Relaxed point defects in MgP2 (Pna21)

Each is one defect in a periodic cell, named by the atoms that it adds and removes. Nearby atoms may have rearranged, and its site needn't be the most stable one. Unless it was free, the lattice is the bulk crystal's, which may come from another functional.

Nb in place of one P atom (Mg16NbP31), relaxed in r2SCAN:
48
Lattice="0 10.7454 0 -9.8448 5.3727 0 0 5.3727 10.4855" pbc="T T T"
Mg -3.31 7.457 0.049
Mg -8.233 6.094 0.073
Mg -8.546 11.022 0.052
P -4.738 4.049 0.661
P -9.615 14.689 0.688
P -4.855 9.431 0.783
P -2.963 5.159 1.24
P -8.486 13.112 1.64
P -3.637 10.953 1.72
Nb -0.744 4.117 1.825
P -8.538 7.985 1.855
Mg -1.408 10.025 2.542
Mg -6.244 14.002 2.587
Mg -6.284 8.639 2.784
P -9.817 11.803 2.821
P -0.164 12.341 3.182
P -4.809 11.997 3.298
P -4.992 6.597 3.479
Mg -2.845 5.26 3.792
P -1.247 7.872 4.147
P -1.183 3.16 4.328
P -6.07 10.635 4.411
P -6.196 15.816 4.44
Mg -8.44 11.331 5.074
Mg -8.545 16.58 5.132
Mg -3.397 12.873 5.211
Mg -3.652 7.683 5.318
P -0.123 9.045 5.723
P -4.803 14.935 5.918
P -9.747 9.311 5.963
P -4.926 9.687 6.052
P -3.698 5.699 7.041
P -8.682 13.145 6.983
P -8.644 18.458 6.953
P -3.656 11.107 7.058
Mg -1.453 10.12 7.84
Mg -6.34 13.943 7.79
Mg -1.346 4.962 7.883
Mg -6.397 8.603 7.903
P -0.044 12.202 8.568
P -5.005 17.267 8.635
P -4.862 12.03 8.662
P -9.804 12.368 8.742
P -1.1 13.787 9.615
P -6.016 10.506 9.674
P -6.14 15.721 9.668
P -1.092 8.61 9.854
Mg -3.347 7.468 10.374

Nb in place of one P atom (Mg16NbP31, charge +2, atomic moments summing to 1.5 μB), loosely relaxed in r2SCAN:
48
Lattice="0 10.7454 0 -9.8448 5.3727 0 0 5.3727 10.4855" pbc="T T T"
Mg -8.319 6.09 0.123
P -4.881 4.061 0.663
P -4.789 9.473 0.697
P -9.602 14.545 0.699
P -3.485 5.41 1.638
P -8.58 12.881 1.647
P -3.603 10.995 1.68
P -8.519 8.045 1.915
Nb -0.857 4.076 1.963
Mg -1.42 9.974 2.486
Mg -6.336 13.836 2.519
Mg -6.187 8.64 2.664
P -0.25 1.703 3.054
P -0.017 6.444 3.132
P -4.757 6.506 3.232
P -4.779 11.977 3.296
Mg -2.71 5.177 4.201
P -1.226 7.964 4.216
P -6.075 15.833 4.242
P -6.067 10.584 4.345
P -1.156 3.09 4.492
Mg -8.444 16.633 5.044
Mg -8.347 11.337 5.201
Mg -3.579 7.727 5.269
Mg -3.403 12.787 5.258
P -0.023 9.112 5.732
P -4.787 14.935 5.832
P -9.668 9.304 6.005
P -4.99 9.61 6.009
P -8.595 18.416 6.935
P -3.677 5.701 6.957
P -3.713 11.004 7.05
P -8.695 13.19 7.073
Mg -1.46 10.119 7.757
Mg -6.308 13.948 7.765
Mg -1.341 4.976 7.905
Mg -6.413 8.605 7.911
P -0.053 12.164 8.481
P -4.9 11.989 8.621
P -4.935 17.328 8.58
P -0.055 7.115 8.821
P -1.072 13.735 9.573
P -6.058 15.77 9.592
P -6.111 10.525 9.673
P -1.079 8.807 9.925
Mg -8.517 16.361 10.325
Mg -3.338 7.563 10.375
Mg -3.32 12.844 10.43

Nb in place of one P atom (Mg16NbP31, charge +4, atomic moments summing to 1.3 μB), loosely relaxed in r2SCAN:
48
Lattice="0 10.7454 0 -9.8448 5.3727 0 0 5.3727 10.4855" pbc="T T T"
Mg -8.324 5.996 0.125
P -4.825 4.079 0.628
P -4.784 9.483 0.652
P -9.613 14.525 0.729
P -3.453 5.45 1.624
P -3.591 10.979 1.672
P -8.617 12.841 1.662
P -8.57 8.032 1.923
Nb -0.694 4.117 2.044
Mg -1.439 9.944 2.511
Mg -6.329 13.796 2.489
Mg -6.152 8.664 2.626
P -0.073 6.458 3.141
P -0.278 12.426 3.111
P -4.759 6.501 3.191
P -4.763 11.964 3.275
Mg -2.805 5.105 4.213
P -6.076 15.807 4.186
P -1.237 7.975 4.262
P -6.077 10.586 4.329
P -1.168 3.096 4.507
Mg -8.404 16.612 5.078
Mg -8.342 11.348 5.225
Mg -3.598 7.713 5.264
Mg -3.433 12.763 5.276
P -0.023 9.118 5.753
P -4.825 14.917 5.815
P -9.677 9.323 6.002
P -5.011 9.601 5.992
P -3.693 5.675 6.933
P -8.595 18.443 6.919
P -3.734 10.977 7.065
P -8.74 13.189 7.116
Mg -1.449 10.16 7.749
Mg -6.339 13.959 7.764
Mg -1.374 4.963 7.901
Mg -6.411 8.598 7.892
P -0.059 12.201 8.455
P -4.909 12.004 8.603
P -4.917 17.343 8.552
P -0.091 7.162 8.894
P -1.061 13.752 9.576
P -6.042 15.802 9.576
P -6.08 10.524 9.68
P -0.986 8.881 10.003
Mg -8.477 16.425 10.246
Mg -3.292 7.514 10.371
Mg -3.307 12.863 10.4

Nb in place of one P atom (Mg16NbP31, charge -2), loosely relaxed in r2SCAN:
48
Lattice="0 10.7454 0 -9.8448 5.3727 0 0 5.3727 10.4855" pbc="T T T"
Mg -8.257 11.44 0.003
Mg -3.496 2.092 0.058
Mg -8.186 5.838 0.289
P -0.05 9.319 0.67
P -4.922 4.073 0.784
P -4.864 9.447 0.753
Nb -9.523 8.137 0.982
P -3.71 5.569 1.786
P -3.758 10.973 1.823
P -8.752 13.262 1.795
P -8.597 9.984 1.967
Mg -6.655 8.331 2.346
Mg -1.381 4.673 2.599
Mg -1.402 10.312 2.606
Mg -6.441 13.916 2.649
P -9.78 6.948 3.135
P -4.993 6.549 3.326
P -0.192 6.922 3.358
P -5.07 11.858 3.377
P -1.256 8.472 4.439
P -6.184 10.268 4.354
P -6.127 15.8 4.418
P -1.275 13.625 4.463
Mg -8.469 11.19 5.059
Mg -8.457 16.677 5.079
Mg -3.492 7.5 5.191
Mg -3.556 12.841 5.224
P -9.843 9.216 5.97
P -4.908 9.461 5.979
P -9.765 14.642 6.016
P -4.9 14.87 6.026
P -3.668 5.631 7.008
P -3.769 10.989 7.01
P -8.667 13.052 7.025
P -8.64 18.454 6.977
Mg -6.366 8.492 7.818
Mg -1.47 10.217 7.82
Mg -1.354 4.874 7.904
Mg -6.426 13.912 7.886
P -4.995 11.887 8.629
P -4.894 17.294 8.604
P -9.839 17.531 8.604
P -0.024 6.935 8.849
P -1.379 8.451 9.648
P -6.123 10.332 9.621
P -1.22 13.652 9.589
P -6.068 15.795 9.635
Mg -3.466 12.815 10.473

Nb in place of one P atom (Mg16NbP31, charge -4, atomic moments summing to 1.2 μB), loosely relaxed in r2SCAN:
48
Lattice="0 10.7454 0 -9.8448 5.3727 0 0 5.3727 10.4855" pbc="T T T"
Mg -8.218 5.751 0.144
Mg -8.755 11.432 0.147
P -6.834 9.829 0.172
Nb -8.886 8.501 0.314
P -4.813 4.089 0.701
P -0.08 9.377 0.715
P -4.773 9.371 0.931
P -3.542 5.522 1.717
P -3.736 11.095 1.693
P -8.663 13.341 1.766
Mg -0.969 4.632 2.176
P -8.654 7.079 2.251
Mg -6.486 8.395 2.553
Mg -6.359 14.066 2.589
Mg -1.42 10.443 2.678
P -4.809 6.514 3.304
P -5.022 11.966 3.286
P -9.843 12.259 3.287
P -6.119 10.406 4.312
P -1.309 3.384 4.43
P -1.081 8.413 4.399
P -6.062 15.873 4.405
P -1.164 11.977 4.611
Mg -8.499 16.894 4.765
Mg -3.465 12.921 5.149
Mg -3.371 7.548 5.155
Mg -8.299 11.421 5.198
P -4.819 9.578 5.925
P -9.577 14.709 5.923
P -9.757 9.498 6.007
P -4.864 14.889 6.007
P -8.576 18.646 6.841
P -3.654 5.721 6.934
P -3.796 11.156 7.016
P -8.434 13.25 7.058
Mg -1.392 10.382 7.569
Mg -6.241 8.47 7.763
Mg -1.366 5.001 7.882
Mg -6.307 14.513 8.166
P -5.086 17.092 8.49
P -9.81 17.701 8.475
P -5.086 12.008 8.598
P -9.726 12.394 8.741
P -1.302 8.527 9.473
P -6.079 10.359 9.585
P -1.221 13.744 9.562
Mg -3.578 7.446 10.203
Mg -3.455 12.79 10.426

Nb in place of one P atom (Mg16NbP31, charge -3, atomic moments summing to 0.6 μB), loosely relaxed in r2SCAN:
48
Lattice="0 10.7454 0 -9.8448 5.3727 0 0 5.3727 10.4855" pbc="T T T"
Mg -3.344 7.495 0.082
Mg -8.376 6.006 0.184
Nb -9.068 9.245 0.634
P -4.912 4.245 0.825
P -9.746 14.633 0.786
P -4.784 9.379 0.982
P -8.301 13.139 1.38
P -3.675 11.093 1.795
P -3.687 5.666 1.899
P -9.304 11.22 2.039
P -8.671 7.467 2.231
Mg -1.502 4.418 2.385
Mg -6.448 8.598 2.731
Mg -6.37 14.073 2.676
Mg -1.483 9.942 2.778
P -4.974 12.054 3.335
P -4.909 6.619 3.507
P -0.295 12.06 3.678
P -6.26 10.658 4.377
P -1.418 13.716 4.489
P -6.143 15.892 4.513
P -1.044 8.143 4.559
Mg -8.996 11.597 4.704
Mg -3.406 7.618 5.35
Mg -3.654 12.975 5.322
Mg -8.422 16.7 5.361
P -0.124 4.092 5.913
P -4.946 9.683 5.885
P -9.775 14.639 6.116
P -4.996 14.986 6.193
P -8.644 18.792 6.909
P -3.713 11.077 7.036
P -8.69 13.055 7.107
P -3.915 16.58 7.228
Mg -6.367 8.912 7.784
Mg -1.531 4.973 7.935
Mg -1.399 10.319 7.879
Mg -6.465 13.892 7.985
P -9.714 17.695 8.532
P -4.872 12.024 8.673
P -5.164 17.676 8.68
P -0.086 6.963 8.829
P -1.111 13.728 9.639
P -6.122 10.602 9.734
P -1.286 8.593 9.774
Mg -7.427 17.138 9.875
P -6.754 14.732 10.34
Mg -3.564 7.613 10.453

Nb in place of one P atom (Mg16NbP31, charge -1, atomic moments summing to 0.7 μB), loosely relaxed in r2SCAN:
48
Lattice="0 10.7454 0 -9.8448 5.3727 0 0 5.3727 10.4855" pbc="T T T"
Mg -3.534 2.061 0.001
Mg -8.266 11.46 0.022
Mg -8.163 5.827 0.139
P -0.026 9.359 0.706
P -4.871 9.458 0.734
P -4.885 4.079 0.775
Nb -9.633 8.032 1.035
P -3.694 5.586 1.777
P -3.764 10.974 1.807
P -8.725 13.287 1.811
P -8.622 9.891 1.896
Mg -6.599 8.406 2.401
Mg -1.363 4.778 2.621
Mg -1.456 10.258 2.642
Mg -6.413 13.933 2.642
P -0.023 12.268 3.24
P -4.972 6.555 3.323
P -0.149 6.942 3.374
P -5.065 11.861 3.367
P -6.169 10.294 4.379
P -1.304 13.667 4.42
P -6.121 15.811 4.408
P -1.237 8.448 4.478
Mg -8.454 11.2 5.096
Mg -8.435 16.654 5.125
Mg -3.488 7.496 5.208
Mg -3.555 12.835 5.21
P -0.014 3.846 5.937
P -4.885 9.482 5.985
P -9.753 14.633 6.045
P -4.898 14.869 6.004
P -3.692 5.623 7.01
P -3.721 10.992 7.004
P -8.664 18.474 6.978
P -8.672 13.046 7.065
Mg -6.377 8.509 7.794
Mg -1.397 4.841 7.873
Mg -1.449 10.215 7.854
Mg -6.405 13.904 7.871
P -4.947 11.896 8.609
P -0.014 12.197 8.622
P -4.956 17.276 8.579
P -0.052 6.879 8.8
P -1.387 8.388 9.622
P -6.065 10.336 9.599
P -1.205 13.701 9.627
P -6.104 15.783 9.632
Mg -3.452 12.838 10.475

Nb in place of one P atom (Mg16NbP31, charge +1, atomic moments summing to 0.8 μB), loosely relaxed in r2SCAN:
48
Lattice="0 10.7454 0 -9.8448 5.3727 0 0 5.3727 10.4855" pbc="T T T"
Mg -8.583 10.98 0.046
Mg -8.329 6.134 0.095
P -4.888 4.105 0.687
P -4.816 9.469 0.718
P -9.636 14.651 0.669
P -8.542 13.062 1.64
P -3.47 5.43 1.654
P -3.642 10.991 1.714
Nb -0.789 4.096 1.95
P -8.519 8.046 1.895
Mg -1.413 10.03 2.512
Mg -6.327 13.913 2.566
Mg -6.212 8.613 2.681
P -0.029 6.412 2.861
P -0.114 12.296 3.145
P -4.748 6.509 3.278
P -4.85 11.964 3.313
Mg -2.586 5.235 4.165
P -1.189 7.936 4.184
P -6.052 15.85 4.314
P -1.168 3.02 4.374
P -6.111 10.559 4.373
Mg -8.462 11.295 5.089
Mg -8.45 16.613 5.073
Mg -3.408 12.796 5.219
Mg -3.539 7.74 5.278
P -0.026 9.078 5.735
P -4.746 14.952 5.877
P -9.753 9.265 5.961
P -4.983 9.614 6.025
P -3.668 5.732 7.002
P -3.689 11.018 7.039
P -8.692 13.127 7.043
P -8.623 18.432 6.951
Mg -1.434 10.13 7.802
Mg -6.325 13.939 7.779
Mg -1.347 4.965 7.906
Mg -6.433 8.607 7.92
P -0.026 12.169 8.543
P -4.88 11.99 8.624
P -4.98 17.312 8.621
P -0.065 7.081 8.797
P -1.092 13.746 9.582
P -6.118 15.755 9.628
P -6.119 10.542 9.668
P -1.132 8.742 9.934
Mg -3.384 7.562 10.415
Mg -3.321 12.85 10.458

Nb in place of one P atom (Mg16NbP31, charge +3, atomic moments summing to 0.8 μB), loosely relaxed in r2SCAN:
48
Lattice="0 10.7454 0 -9.8448 5.3727 0 0 5.3727 10.4855" pbc="T T T"
Mg -8.319 5.985 0.093
P -4.885 4.061 0.664
P -4.798 9.483 0.671
P -9.634 14.526 0.739
P -3.529 5.447 1.638
P -3.617 10.996 1.678
P -8.618 12.846 1.654
P -8.567 7.975 1.936
Nb -0.671 4.065 2.025
Mg -1.47 9.938 2.513
Mg -6.354 13.825 2.509
Mg -6.169 8.663 2.635
P -0.068 6.434 3.128
P -0.286 12.402 3.148
P -4.803 6.51 3.225
P -4.808 11.97 3.284
Mg -2.802 5.109 4.177
P -6.1 15.82 4.236
P -1.248 7.943 4.255
P -6.099 10.581 4.34
P -1.184 3.085 4.523
Mg -8.436 16.594 5.104
Mg -8.364 11.333 5.232
Mg -3.609 7.7 5.271
Mg -3.45 12.76 5.264
P -0.031 9.079 5.762
P -4.809 14.925 5.828
P -9.691 9.311 6.02
P -5.014 9.594 5.99
P -3.69 5.69 6.947
P -8.613 18.429 6.936
P -3.731 10.974 7.044
P -8.723 13.171 7.131
Mg -1.468 10.142 7.764
Mg -6.317 13.939 7.775
Mg -1.378 4.986 7.92
Mg -6.416 8.593 7.9
P -0.081 12.197 8.472
P -4.911 11.972 8.607
P -4.917 17.341 8.573
P -0.088 7.144 8.896
P -1.089 13.755 9.583
P -6.056 15.789 9.571
P -6.11 10.503 9.661
P -0.994 8.902 10.003
Mg -8.501 16.406 10.252
Mg -3.318 7.578 10.388
Mg -3.338 12.851 10.413
